Relaxed structures from a DFT study of the reaction O-WF5* + H2O → O-WF4(OH)* + HF (co-reactant's ligand exchange; following O-H* + WF6 → O-WF5* + HF; the grafted W is bonded to one O of the surface) on α-cristobalite SiO2(101) with 4.9 single silanols per nm²

They can include metastable forms and reference structures, such as a clean host or a free molecule. Learned potentials proposed many of the starting structures, and made any amorphous part.

A slab (F5H17O65Si32W), relaxed in r2SCAN+rVV10 with the first 40 atoms held:
120
Lattice="12.8567 0 0 -2.0524 12.6918 0 0 0 25" pbc="T T F"
H 7.08 2.814 6
H 3.353 5.987 6
H -0.375 9.16 6
H 8.755 12.333 6
H 1.73 0.184 6.474
H 10.859 3.357 6.474
H 7.132 6.53 6.474
H 3.405 9.703 6.474
O 5.86 1.102 7.332
O 2.133 4.275 7.332
O 11.262 7.448 7.332
O 7.535 10.621 7.332
Si 6.589 2.542 7.355
Si 2.862 5.715 7.355
Si -0.866 8.888 7.355
Si 8.264 12.061 7.355
Si 2.254 0.294 7.843
O 9.266 0.518 7.774
Si 11.383 3.467 7.843
O 5.539 3.691 7.774
Si 7.656 6.64 7.843
O 1.812 6.864 7.774
Si 3.929 9.813 7.843
O 10.942 10.037 7.774
O 0 2.816 7.898
O 9.129 5.989 7.898
O 5.402 9.162 7.898
O 1.675 12.335 7.898
Si 5.232 0.017 8.345
O 2.383 1.84 8.29
Si 1.505 3.19 8.345
O 11.512 5.013 8.29
Si 10.634 6.363 8.345
O 7.785 8.186 8.29
Si 6.907 9.536 8.345
O 4.058 11.358 8.29
O 7.806 2.577 8.414
O 4.078 5.75 8.414
O 0.351 8.923 8.414
O 9.48 12.096 8.414
Si 9.107 1.722 8.844
Si 5.381 4.893 8.849
Si 10.774 11.237 8.848
O 10.41 2.673 8.866
O 6.679 5.853 8.86
Si 1.649 8.063 8.853
O 2.95 9.023 8.865
O -0.772 12.185 8.868
O 1.554 3.808 9.834
O 10.689 7.021 9.814
O 6.928 10.181 9.827
O 5.216 0.615 9.851
O 8.905 1.152 10.342
O 5.228 4.299 10.338
O 1.459 7.476 10.347
O 10.52 10.662 10.334
O 9.297 5.298 11.193
Si 4.612 0.41 11.335
O 0.192 2.106 11.286
Si 0.946 3.539 11.302
Si 10.049 6.729 11.259
O 5.499 8.516 11.254
Si 6.311 9.909 11.289
O 1.778 11.685 11.398
O -0.111 4.719 11.635
O 9.003 7.901 11.62
O 3.628 1.617 11.73
O 5.306 11.118 11.682
Si 9.492 1.352 11.837
Si 11.075 10.797 11.845
Si 5.757 4.533 11.852
Si 1.981 7.635 11.872
O -0.311 10.138 11.921
O 10.946 0.683 11.976
O 3.459 7.022 12.049
O 7.228 3.898 12.07
O 9.626 2.905 12.243
O 5.894 6.104 12.19
Si 8.77 4.274 12.338
O 2.088 9.2 12.28
O -1.61 12.342 12.293
O 5.84 0.429 12.399
Si 12.474 1.043 12.367
O 2.107 3.598 12.42
O 11.218 6.744 12.376
Si 4.99 7.431 12.355
O 7.488 9.911 12.393
Si 1.185 10.531 12.363
Si 5.133 12.321 12.729
O 8.462 0.59 12.832
O 4.716 3.802 12.829
Si -0.334 5.864 12.757
O 0.951 6.844 12.837
Si 8.788 9.023 12.768
O 10.073 10.008 12.839
Si 3.456 2.795 12.852
O -0.247 1.686 13.848
O 8.975 4.974 13.796
O 5.105 8.053 13.843
O 1.178 11.07 13.91
H 9.871 4.923 14.159
O -0.707 5.178 14.186
H 5.979 8.149 14.24
O 8.457 8.315 14.19
O 4.938 11.679 14.243
H 8.734 7.399 14.304
O 3.382 2.246 14.352
H -0.276 4.342 14.399
H 0.302 1.174 14.468
H 1.782 10.613 14.512
H 2.75 1.56 14.635
H 0.113 12.208 14.764
O 1.709 0.259 15.213
F 3.252 9.992 15.434
F 5.816 9.89 16.001
W 4.552 11.231 15.973
F 3.181 12.476 16.047
H 1.87 0.141 16.154
F 5.744 12.464 16.635
F 4.13 10.79 17.724

A slab (F5H17O65Si32W), relaxed in r2SCAN+rVV10 with the first 40 atoms held:
120
Lattice="12.8567 0 0 -2.0524 12.6918 0 0 0 25" pbc="T T F"
H 7.08 2.814 6
H 3.353 5.987 6
H -0.375 9.16 6
H 8.755 12.333 6
H 1.73 0.184 6.474
H 10.859 3.357 6.474
H 7.132 6.53 6.474
H 3.405 9.703 6.474
O 5.86 1.102 7.332
O 2.133 4.275 7.332
O 11.262 7.448 7.332
O 7.535 10.621 7.332
Si 6.589 2.542 7.355
Si 2.862 5.715 7.355
Si -0.866 8.888 7.355
Si 8.264 12.061 7.355
Si 2.254 0.294 7.843
O 9.266 0.518 7.774
Si 11.383 3.467 7.843
O 5.539 3.691 7.774
Si 7.656 6.64 7.843
O 1.812 6.864 7.774
Si 3.929 9.813 7.843
O 10.942 10.037 7.774
O 0 2.816 7.898
O 9.129 5.989 7.898
O 5.402 9.162 7.898
O 1.675 12.335 7.898
Si 5.232 0.017 8.345
O 2.383 1.84 8.29
Si 1.505 3.19 8.345
O 11.512 5.013 8.29
Si 10.634 6.363 8.345
O 7.785 8.186 8.29
Si 6.907 9.536 8.345
O 4.058 11.358 8.29
O 7.806 2.577 8.414
O 4.078 5.75 8.414
O 0.351 8.923 8.414
O 9.48 12.096 8.414
Si 9.105 1.722 8.842
Si 5.381 4.895 8.846
Si 10.773 11.237 8.85
O 10.409 2.672 8.865
O 6.679 5.853 8.862
Si 1.649 8.064 8.858
O 2.952 9.021 8.864
O -0.772 12.185 8.867
O 1.567 3.796 9.842
O 10.683 7.02 9.815
O 6.923 10.179 9.827
O 5.236 0.611 9.851
O 8.882 1.148 10.333
O 5.226 4.302 10.338
O 10.512 10.664 10.334
O 1.462 7.493 10.358
O 9.293 5.298 11.197
Si 4.618 0.381 11.322
O 0.178 2.087 11.259
Si 0.935 3.513 11.299
Si 10.049 6.728 11.263
O 5.503 8.508 11.258
Si 6.308 9.905 11.288
O 1.79 11.657 11.367
O -0.103 4.704 11.634
O 9.003 7.897 11.635
O 3.633 1.598 11.697
O 5.295 11.11 11.678
Si 9.484 1.343 11.821
Si 5.763 4.532 11.848
Si 11.069 10.804 11.845
O 10.929 0.66 11.933
Si 1.967 7.646 11.892
O -0.317 10.146 11.908
O 7.229 3.898 12.075
O 3.45 7.039 12.07
O 9.627 2.896 12.224
O 5.874 6.096 12.212
Si 8.777 4.265 12.338
O 2.06 9.203 12.331
O -1.628 12.347 12.298
O 5.825 0.416 12.413
Si 12.445 1.045 12.362
O 2.088 3.542 12.443
O 11.222 6.731 12.375
Si 4.985 7.437 12.368
O 7.486 9.916 12.389
Si 1.17 10.549 12.378
Si 5.13 12.312 12.725
O 8.449 0.592 12.821
Si 3.459 2.771 12.806
O 4.724 3.77 12.817
Si -0.337 5.844 12.761
O 0.946 6.826 12.843
Si 8.785 9.031 12.772
O 10.073 10.006 12.84
O 12.534 1.719 13.819
O 8.983 4.946 13.802
O 5.119 8.065 13.854
O 1.13 11.174 13.879
H 9.88 4.898 14.163
O -0.716 5.139 14.178
H 6.003 8.153 14.23
O 8.426 8.339 14.196
O 4.951 11.682 14.246
O 3.321 2.162 14.311
H -0.354 4.261 14.348
H 8.769 7.456 14.367
H 0.233 1.207 14.476
H 1.681 10.769 14.56
H 4.141 1.901 14.746
H -0.37 12.31 14.866
H 2.103 1.051 15.108
O 1.392 0.422 15.318
F 5.383 0.382 15.723
F 3.085 10.479 15.733
W 4.513 11.653 16.023
F 7.913 0.136 16.443
F 5.591 10.211 16.38
F 3.989 11.731 17.795

A slab (F5H17O65Si32W), relaxed in r2SCAN+rVV10 with the first 40 atoms held:
120
Lattice="12.8567 0 0 -2.0524 12.6918 0 0 0 25" pbc="T T F"
H 7.08 2.814 6
H 3.353 5.987 6
H -0.375 9.16 6
H 8.755 12.333 6
H 1.73 0.184 6.474
H 10.859 3.357 6.474
H 7.132 6.53 6.474
H 3.405 9.703 6.474
O 5.86 1.102 7.332
O 2.133 4.275 7.332
O 11.262 7.448 7.332
O 7.535 10.621 7.332
Si 6.589 2.542 7.355
Si 2.862 5.715 7.355
Si -0.866 8.888 7.355
Si 8.264 12.061 7.355
Si 2.254 0.294 7.843
O 9.266 0.518 7.774
Si 11.383 3.467 7.843
O 5.539 3.691 7.774
Si 7.656 6.64 7.843
O 1.812 6.864 7.774
Si 3.929 9.813 7.843
O 10.942 10.037 7.774
O 0 2.816 7.898
O 9.129 5.989 7.898
O 5.402 9.162 7.898
O 1.675 12.335 7.898
Si 5.232 0.017 8.345
O 2.383 1.84 8.29
Si 1.505 3.19 8.345
O 11.512 5.013 8.29
Si 10.634 6.363 8.345
O 7.785 8.186 8.29
Si 6.907 9.536 8.345
O 4.058 11.358 8.29
O 7.806 2.577 8.414
O 4.078 5.75 8.414
O 0.351 8.923 8.414
O 9.48 12.096 8.414
Si 9.11 1.723 8.848
Si 10.778 11.237 8.847
O 10.41 2.677 8.865
Si 5.377 4.894 8.859
O 6.682 5.847 8.862
Si 1.643 8.062 8.85
O 2.951 9.016 8.866
O -0.773 12.19 8.866
O 5.246 0.633 9.838
O 1.547 3.836 9.82
O 10.699 7.013 9.813
O 6.912 10.137 9.854
O 1.383 7.478 10.33
O 10.547 10.659 10.334
O 8.948 1.157 10.355
O 5.204 4.335 10.367
O 0.186 2.097 11.222
O 9.253 5.31 11.179
Si 10.038 6.725 11.245
Si 4.614 0.371 11.298
Si 0.911 3.544 11.268
O 5.506 8.458 11.305
Si 6.312 9.85 11.329
O 1.808 11.635 11.298
O -0.154 4.702 11.627
O 9.01 7.918 11.585
O 3.6 1.562 11.676
O 5.315 11.069 11.737
Si 1.94 7.612 11.843
Si 11.105 10.816 11.843
Si 9.485 1.378 11.867
Si 5.699 4.521 11.903
O 3.408 6.965 11.914
O -0.288 10.154 11.956
O 10.947 0.749 12.098
O 7.187 3.918 12.1
O 9.58 2.935 12.27
Si 8.728 4.306 12.343
O 2.072 9.165 12.279
Si 1.231 10.539 12.348
O -1.601 12.369 12.259
O 5.824 0.405 12.383
Si 12.506 1.073 12.363
O 2.078 3.589 12.384
O 5.789 6.066 12.35
O 11.189 6.728 12.378
Si 4.887 7.414 12.401
O 7.492 9.858 12.44
Si 5.122 12.306 12.733
O 8.439 0.592 12.826
Si 3.386 2.728 12.788
O 4.686 3.682 12.845
Si -0.364 5.848 12.755
O 0.926 6.817 12.827
Si 8.837 9.019 12.758
O 10.083 10.042 12.827
O -0.132 1.753 13.826
O 8.949 5.045 13.783
O 4.808 8.106 13.836
O 1.359 11.227 13.812
H 8.803 7.279 14.147
H 0.765 1.701 14.185
O 3.003 2.092 14.231
H 9.837 4.962 14.16
O -0.738 5.156 14.181
O 8.688 8.24 14.185
O 4.903 11.752 14.287
H -0.339 4.303 14.38
H 3.613 1.474 14.648
H 5.447 7.997 14.587
H 1.558 10.665 14.566
H 7.335 8.247 15.411
F 5.123 0.45 15.522
O 6.496 8.002 15.841
F 3.152 10.544 15.921
W 4.388 11.926 16.03
F 7.65 0.596 16.299
H 6.286 8.729 16.435
F 5.627 10.698 16.655
F 3.814 12.219 17.768

A slab (F5H17O65Si32W), relaxed in r2SCAN+rVV10 with the first 40 atoms held:
120
Lattice="12.8567 0 0 -2.0524 12.6918 0 0 0 25" pbc="T T F"
H 7.08 2.814 6
H 3.353 5.987 6
H -0.375 9.16 6
H 8.755 12.333 6
H 1.73 0.184 6.474
H 10.859 3.357 6.474
H 7.132 6.53 6.474
H 3.405 9.703 6.474
O 5.86 1.102 7.332
O 2.133 4.275 7.332
O 11.262 7.448 7.332
O 7.535 10.621 7.332
Si 6.589 2.542 7.355
Si 2.862 5.715 7.355
Si -0.866 8.888 7.355
Si 8.264 12.061 7.355
Si 2.254 0.294 7.843
O 9.266 0.518 7.774
Si 11.383 3.467 7.843
O 5.539 3.691 7.774
Si 7.656 6.64 7.843
O 1.812 6.864 7.774
Si 3.929 9.813 7.843
O 10.942 10.037 7.774
O 0 2.816 7.898
O 9.129 5.989 7.898
O 5.402 9.162 7.898
O 1.675 12.335 7.898
Si 5.232 0.017 8.345
O 2.383 1.84 8.29
Si 1.505 3.19 8.345
O 11.512 5.013 8.29
Si 10.634 6.363 8.345
O 7.785 8.186 8.29
Si 6.907 9.536 8.345
O 4.058 11.358 8.29
O 7.806 2.577 8.414
O 4.078 5.75 8.414
O 0.351 8.923 8.414
O 9.48 12.096 8.414
Si 9.102 1.72 8.84
Si 5.382 4.893 8.849
O 10.41 2.668 8.867
O 6.68 5.852 8.862
Si 1.65 8.065 8.854
O 2.952 9.023 8.863
Si 10.775 11.236 8.853
O -0.775 12.19 8.865
O 5.253 0.649 9.833
O 1.528 3.784 9.849
O 10.69 7.018 9.816
O 6.921 10.183 9.826
O 8.853 1.136 10.322
O 5.231 4.303 10.345
O 10.549 10.654 10.34
O 1.476 7.487 10.353
O 9.331 5.284 11.207
Si 4.629 0.396 11.295
Si 0.944 3.559 11.337
Si 10.063 6.726 11.268
O 5.542 8.486 11.262
Si 6.323 9.897 11.293
O 1.791 11.679 11.284
O 0.216 2.124 11.425
O 9.003 7.887 11.633
O 3.638 1.602 11.694
O -0.079 4.756 11.684
O 5.291 11.08 11.703
O 10.93 0.613 11.842
Si 9.486 1.311 11.798
Si 5.789 4.516 11.853
Si 1.998 7.674 11.876
Si 11.1 10.805 11.856
O -0.28 10.16 11.951
O 7.26 3.89 12.06
O 3.471 7.045 12.067
O 9.647 2.862 12.202
O 5.885 6.077 12.232
Si 8.811 4.238 12.334
O 2.112 9.237 12.277
Si 1.227 10.586 12.342
O -1.625 12.35 12.296
O 5.835 0.42 12.384
Si 12.4 1.011 12.402
O 2.154 3.636 12.42
O 11.226 6.757 12.389
Si 5.008 7.426 12.374
O 7.51 9.923 12.384
Si 5.127 12.304 12.722
O 8.464 0.562 12.815
Si 3.474 2.783 12.785
O 4.773 3.731 12.834
Si -0.313 5.912 12.8
Si 8.804 9.029 12.766
O 10.101 9.989 12.836
O 0.97 6.898 12.851
O 9.022 4.894 13.808
O 1.342 11.29 13.798
O 12.213 1.519 13.909
O 5.144 8.058 13.86
H 9.919 4.842 14.167
O -0.661 5.274 14.246
H 6.033 8.15 14.225
O 8.435 8.344 14.193
O 3.189 2.189 14.278
O 4.905 11.715 14.258
H -0.036 2.1 14.4
H 8.809 7.477 14.382
H 3.773 1.514 14.645
H -0.036 4.645 14.649
H 1.563 10.746 14.558
H 1.817 2.919 15.087
O 0.926 3.236 15.348
F 5.174 0.363 15.622
F 3.106 10.451 15.814
W 4.417 11.757 16.017
H 0.853 3.078 16.293
F 7.706 0.381 16.38
F 5.605 10.445 16.503
F 3.868 11.928 17.782

A slab (F5H15O64Si32W), relaxed in r2SCAN+rVV10 with the first 40 atoms held:
117
Lattice="12.8567 0 0 -2.0524 12.6918 0 0 0 25" pbc="T T F"
H 7.08 2.814 6
H 3.353 5.987 6
H -0.375 9.16 6
H 8.755 12.333 6
H 1.73 0.184 6.474
H 10.859 3.357 6.474
H 7.132 6.53 6.474
H 3.405 9.703 6.474
O 5.86 1.102 7.332
O 2.133 4.275 7.332
O 11.262 7.448 7.332
O 7.535 10.621 7.332
Si 6.589 2.542 7.355
Si 2.862 5.715 7.355
Si -0.866 8.888 7.355
Si 8.264 12.061 7.355
Si 2.254 0.294 7.843
O 9.266 0.518 7.774
Si 11.383 3.467 7.843
O 5.539 3.691 7.774
Si 7.656 6.64 7.843
O 1.812 6.864 7.774
Si 3.929 9.813 7.843
O 10.942 10.037 7.774
O 0 2.816 7.898
O 9.129 5.989 7.898
O 5.402 9.162 7.898
O 1.675 12.335 7.898
Si 5.232 0.017 8.345
O 2.383 1.84 8.29
Si 1.505 3.19 8.345
O 11.512 5.013 8.29
Si 10.634 6.363 8.345
O 7.785 8.186 8.29
Si 6.907 9.536 8.345
O 4.058 11.358 8.29
O 7.806 2.577 8.414
O 4.078 5.75 8.414
O 0.351 8.923 8.414
O 9.48 12.096 8.414
Si 9.11 1.722 8.845
Si 10.777 11.238 8.847
O 10.409 2.678 8.864
Si 5.376 4.891 8.854
O 6.678 5.848 8.864
Si 1.647 8.065 8.851
O 2.953 9.019 8.866
O -0.772 12.189 8.865
O 5.264 0.633 9.839
O 1.556 3.842 9.818
O 10.648 7.009 9.824
O 6.911 10.153 9.841
O 8.953 1.131 10.34
O 5.185 4.3 10.344
O 1.429 7.495 10.346
O 10.55 10.659 10.333
O 0.189 2.112 11.211
Si 4.639 0.373 11.3
Si 0.921 3.554 11.267
O 9.232 5.35 11.265
Si 10.022 6.762 11.29
O 5.524 8.485 11.327
Si 6.325 9.887 11.319
O 1.846 11.629 11.3
O -0.132 4.719 11.629
O 3.612 1.555 11.669
O 9.02 7.965 11.671
O 5.303 11.094 11.705
Si 9.508 1.373 11.842
Si -1.733 10.829 11.835
Si 5.715 4.478 11.866
Si 1.955 7.63 11.869
O -0.268 10.155 11.929
O 7.188 3.844 12.04
O 3.431 6.998 12.005
O 10.966 0.73 12.071
O 9.613 2.934 12.205
O -1.56 12.387 12.229
Si 12.518 1.074 12.344
O 5.832 6.039 12.258
O 2.089 9.18 12.33
Si 1.237 10.555 12.348
O 5.834 0.416 12.403
O 2.09 3.582 12.385
Si 8.712 4.271 12.36
O 11.216 6.751 12.377
Si 4.955 7.385 12.38
O 7.506 9.936 12.412
Si 5.144 12.322 12.724
O 8.459 0.606 12.813
Si 3.397 2.719 12.781
O 4.691 3.684 12.836
Si -0.353 5.858 12.763
O 0.942 6.829 12.838
Si 8.837 9.1 12.82
O 10.118 10.084 12.846
O -0.137 1.753 13.81
O 1.338 11.28 13.798
O 8.804 4.871 13.857
O 5.137 7.934 13.895
H 0.756 1.702 14.18
O 3.03 2.064 14.223
H 9.674 5.078 14.218
O -0.702 5.166 14.189
H -0.384 4.271 14.345
H 4.435 8.439 14.316
O 8.698 8.486 14.303
O 4.979 11.715 14.258
H 7.872 8.056 14.544
H 3.565 1.335 14.554
H 1.341 10.732 14.586
F 3.458 9.867 15.373
F 3.041 12.421 15.868
W 4.521 11.3 15.975
F 5.909 10.108 16.173
F 5.542 12.65 16.682
F 3.939 10.884 17.683

A slab (F5H15O64Si32W), relaxed in r2SCAN+rVV10 with the first 40 atoms held:
117
Lattice="12.8567 0 0 -2.0524 12.6918 0 0 0 25" pbc="T T F"
H 7.08 2.814 6
H 3.353 5.987 6
H -0.375 9.16 6
H 8.755 12.333 6
H 1.73 0.184 6.474
H 10.859 3.357 6.474
H 7.132 6.53 6.474
H 3.405 9.703 6.474
O 5.86 1.102 7.332
O 2.133 4.275 7.332
O 11.262 7.448 7.332
O 7.535 10.621 7.332
Si 6.589 2.542 7.355
Si 2.862 5.715 7.355
Si -0.866 8.888 7.355
Si 8.264 12.061 7.355
Si 2.254 0.294 7.843
O 9.266 0.518 7.774
Si 11.383 3.467 7.843
O 5.539 3.691 7.774
Si 7.656 6.64 7.843
O 1.812 6.864 7.774
Si 3.929 9.813 7.843
O 10.942 10.037 7.774
O 0 2.816 7.898
O 9.129 5.989 7.898
O 5.402 9.162 7.898
O 1.675 12.335 7.898
Si 5.232 0.017 8.345
O 2.383 1.84 8.29
Si 1.505 3.19 8.345
O 11.512 5.013 8.29
Si 10.634 6.363 8.345
O 7.785 8.186 8.29
Si 6.907 9.536 8.345
O 4.058 11.358 8.29
O 7.806 2.577 8.414
O 4.078 5.75 8.414
O 0.351 8.923 8.414
O 9.48 12.096 8.414
Si 9.109 1.722 8.847
Si 10.775 11.236 8.85
O 10.409 2.678 8.864
Si 5.378 4.892 8.854
O 6.679 5.849 8.863
Si 1.649 8.064 8.855
O 2.952 9.021 8.864
O -0.774 12.188 8.866
O 5.247 0.636 9.837
O 1.539 3.828 9.826
O 10.668 7.016 9.817
O 6.912 10.169 9.831
O 8.943 1.147 10.348
O 10.53 10.657 10.335
O 5.201 4.31 10.351
O 1.453 7.492 10.352
O 0.143 2.129 11.246
O 9.213 5.346 11.211
Si 4.588 0.398 11.289
Si 0.892 3.565 11.276
Si 10.002 6.759 11.258
O 5.494 8.512 11.294
Si 6.287 9.918 11.294
O 1.752 11.677 11.284
O 3.591 1.612 11.643
O -0.149 4.751 11.618
O 8.983 7.958 11.606
O 5.274 11.133 11.655
Si 9.464 1.383 11.864
Si 5.697 4.519 11.881
Si 1.945 7.671 11.887
Si 11.071 10.825 11.85
O -0.32 10.165 11.966
O 10.919 0.746 12.116
O 7.172 3.904 12.11
O 3.418 7.054 12.089
O 9.576 2.945 12.235
O -1.627 12.382 12.246
O 5.81 6.083 12.255
O 2.054 9.231 12.3
O 5.776 0.421 12.399
Si 12.476 1.082 12.376
O 2.053 3.602 12.402
Si 8.713 4.306 12.354
O 11.165 6.759 12.381
Si 4.952 7.445 12.399
O 7.464 9.957 12.398
Si 1.188 10.593 12.353
Si -0.379 5.89 12.75
Si 5.087 12.325 12.712
O 8.395 0.622 12.817
Si 3.376 2.752 12.781
O 4.66 3.731 12.839
O 0.902 6.873 12.833
Si 8.768 9.072 12.765
O 10.051 10.055 12.841
O -0.16 1.743 13.845
O 8.93 4.992 13.816
O 1.295 11.305 13.804
O 5.076 8.076 13.884
H 0.734 1.678 14.209
O 3.029 2.083 14.218
H 9.827 4.938 14.173
O -0.751 5.196 14.175
O 8.425 8.356 14.181
O 4.902 11.672 14.219
H 8.751 7.462 14.326
H 5.955 8.183 14.266
H -0.309 4.373 14.406
H 3.619 1.416 14.586
H 1.561 10.77 14.558
F 5.22 0.186 15.739
F 3.115 10.283 15.678
W 4.451 11.545 15.989
F 5.632 10.17 16.296
F 7.769 0.108 16.451
F 3.949 11.532 17.771

A slab (F4H16O65Si32W), relaxed in r2SCAN+rVV10 with the first 40 atoms held:
118
Lattice="12.8567 0 0 -2.0524 12.6918 0 0 0 25" pbc="T T F"
H 7.08 2.814 6
H 3.353 5.987 6
H -0.375 9.16 6
H 8.755 12.333 6
H 1.73 0.184 6.474
H 10.859 3.357 6.474
H 7.132 6.53 6.474
H 3.405 9.703 6.474
O 5.86 1.102 7.332
O 2.133 4.275 7.332
O 11.262 7.448 7.332
O 7.535 10.621 7.332
Si 6.589 2.542 7.355
Si 2.862 5.715 7.355
Si -0.866 8.888 7.355
Si 8.264 12.061 7.355
Si 2.254 0.294 7.843
O 9.266 0.518 7.774
Si 11.383 3.467 7.843
O 5.539 3.691 7.774
Si 7.656 6.64 7.843
O 1.812 6.864 7.774
Si 3.929 9.813 7.843
O 10.942 10.037 7.774
O 0 2.816 7.898
O 9.129 5.989 7.898
O 5.402 9.162 7.898
O 1.675 12.335 7.898
Si 5.232 0.017 8.345
O 2.383 1.84 8.29
Si 1.505 3.19 8.345
O 11.512 5.013 8.29
Si 10.634 6.363 8.345
O 7.785 8.186 8.29
Si 6.907 9.536 8.345
O 4.058 11.358 8.29
O 7.806 2.577 8.414
O 4.078 5.75 8.414
O 0.351 8.923 8.414
O 9.48 12.096 8.414
Si 9.11 1.723 8.845
O 10.409 2.68 8.862
Si 5.377 4.889 8.851
O 6.676 5.85 8.863
Si 1.647 8.065 8.85
O 2.954 9.016 8.866
Si 10.78 11.237 8.853
O -0.773 12.191 8.865
O 5.256 0.624 9.842
O 1.553 3.843 9.817
O 10.64 7.032 9.817
O 6.901 10.156 9.835
O 8.958 1.151 10.346
O 5.201 4.269 10.331
O 1.412 7.493 10.341
O 10.582 10.661 10.35
O 0.181 2.119 11.219
O 9.217 5.356 11.214
Si 4.631 0.385 11.309
Si 0.915 3.561 11.265
Si 10.013 6.762 11.276
Si 6.293 9.947 11.312
O 1.823 11.647 11.33
O 5.498 8.545 11.383
O -0.142 4.728 11.615
O 3.606 1.582 11.655
O 8.992 7.942 11.702
O 5.298 11.174 11.663
Si 9.495 1.399 11.854
Si 5.717 4.485 11.852
Si 1.956 7.629 11.858
Si -1.726 10.842 11.865
O 3.43 6.988 11.964
O -0.262 10.189 12.024
O 10.951 0.753 12.092
O 7.193 3.867 12.074
O 9.623 2.965 12.215
O 5.847 6.058 12.173
Si 8.722 4.299 12.344
O 2.102 9.178 12.311
O -1.588 12.4 12.262
O 5.814 0.447 12.418
Si 12.503 1.095 12.362
O 2.081 3.603 12.383
O 11.201 6.754 12.37
Si 4.946 7.379 12.375
O 7.511 10.021 12.373
Si 1.266 10.56 12.401
Si -0.359 5.866 12.75
O 8.432 0.664 12.82
Si 3.394 2.742 12.771
O 4.683 3.716 12.829
O 0.936 6.833 12.83
Si 8.795 9.132 12.777
Si 5.128 12.354 12.751
O 10.099 10.076 12.852
O -0.144 1.785 13.821
O 8.897 4.983 13.811
O 5.113 7.797 13.92
O 1.422 11.225 13.871
H 0.748 1.727 14.192
O 3.025 2.086 14.212
H 9.787 4.95 14.187
O -0.73 5.169 14.171
O 5.023 11.699 14.236
O 8.431 8.533 14.262
H -0.357 4.3 14.354
H 8.506 7.58 14.39
H 4.469 8.366 14.363
H 3.56 1.36 14.546
H 1.855 10.726 14.571
H 7.078 9.271 15.07
F 3.733 9.649 15.309
O 6.406 9.832 15.538
W 5.023 10.929 15.923
F 3.5 11.965 16.284
F 6.059 12.267 16.647
F 4.798 10.196 17.61

A slab (F4H16O65Si32W), relaxed in r2SCAN+rVV10 with the first 40 atoms held:
118
Lattice="12.8567 0 0 -2.0524 12.6918 0 0 0 25" pbc="T T F"
H 7.08 2.814 6
H 3.353 5.987 6
H -0.375 9.16 6
H 8.755 12.333 6
H 1.73 0.184 6.474
H 10.859 3.357 6.474
H 7.132 6.53 6.474
H 3.405 9.703 6.474
O 5.86 1.102 7.332
O 2.133 4.275 7.332
O 11.262 7.448 7.332
O 7.535 10.621 7.332
Si 6.589 2.542 7.355
Si 2.862 5.715 7.355
Si -0.866 8.888 7.355
Si 8.264 12.061 7.355
Si 2.254 0.294 7.843
O 9.266 0.518 7.774
Si 11.383 3.467 7.843
O 5.539 3.691 7.774
Si 7.656 6.64 7.843
O 1.812 6.864 7.774
Si 3.929 9.813 7.843
O 10.942 10.037 7.774
O 0 2.816 7.898
O 9.129 5.989 7.898
O 5.402 9.162 7.898
O 1.675 12.335 7.898
Si 5.232 0.017 8.345
O 2.383 1.84 8.29
Si 1.505 3.19 8.345
O 11.512 5.013 8.29
Si 10.634 6.363 8.345
O 7.785 8.186 8.29
Si 6.907 9.536 8.345
O 4.058 11.358 8.29
O 7.806 2.577 8.414
O 4.078 5.75 8.414
O 0.351 8.923 8.414
O 9.48 12.096 8.414
Si 9.11 1.723 8.846
Si 1.645 8.065 8.849
O 10.409 2.679 8.863
Si 5.378 4.892 8.855
O 6.678 5.849 8.863
O 2.955 9.014 8.867
Si 10.778 11.237 8.851
O -0.774 12.19 8.865
O 5.258 0.626 9.841
O 1.551 3.834 9.822
O 10.67 7.018 9.816
O 6.908 10.144 9.844
O 8.948 1.151 10.347
O 1.4 7.497 10.339
O 10.553 10.66 10.34
O 5.199 4.317 10.355
O 0.179 2.099 11.218
O 9.22 5.337 11.197
Si 4.625 0.36 11.299
Si 0.912 3.541 11.269
Si 10.014 6.747 11.259
Si 6.314 9.908 11.324
O 1.821 11.62 11.291
O 5.511 8.502 11.356
O -0.145 4.708 11.623
O 8.997 7.941 11.626
O 3.599 1.552 11.656
O 5.307 11.123 11.692
Si 9.482 1.386 11.858
Si 5.7 4.494 11.887
Si 1.923 7.631 11.86
Si 11.103 10.82 11.855
O 3.4 6.99 11.972
O -0.283 10.167 11.969
O 10.94 0.747 12.091
O 7.182 3.894 12.093
O 9.597 2.95 12.232
Si 8.721 4.302 12.344
O 5.798 6.057 12.297
O 2.075 9.175 12.329
O -1.604 12.376 12.264
O 5.808 0.407 12.409
Si 12.496 1.076 12.361
O 2.079 3.576 12.389
O 11.183 6.729 12.375
Si 4.908 7.395 12.374
O 7.5 9.94 12.415
Si 1.23 10.559 12.372
O 8.424 0.635 12.82
Si 3.386 2.706 12.778
O 4.675 3.682 12.837
Si -0.375 5.846 12.754
O 0.914 6.824 12.832
Si 8.808 9.057 12.789
O 10.087 10.046 12.842
Si 5.122 12.322 12.755
O -0.149 1.769 13.82
O 8.917 5.001 13.802
O 1.332 11.262 13.826
O 4.972 7.966 13.904
H 0.738 1.694 14.198
O 3.024 2.044 14.216
H 9.808 4.958 14.175
O -0.739 5.147 14.176
H 4.17 8.389 14.248
O 8.54 8.355 14.222
H 8.662 7.402 14.286
O 4.986 11.689 14.252
H -0.371 4.274 14.352
H 3.531 1.285 14.524
H 1.778 10.794 14.541
H 5.996 8.925 15.073
F 3.38 9.769 15.243
O 5.904 9.665 15.714
W 4.691 11.001 15.944
F 3.191 12.13 16.025
F 5.82 12.221 16.722
F 4.218 10.438 17.643
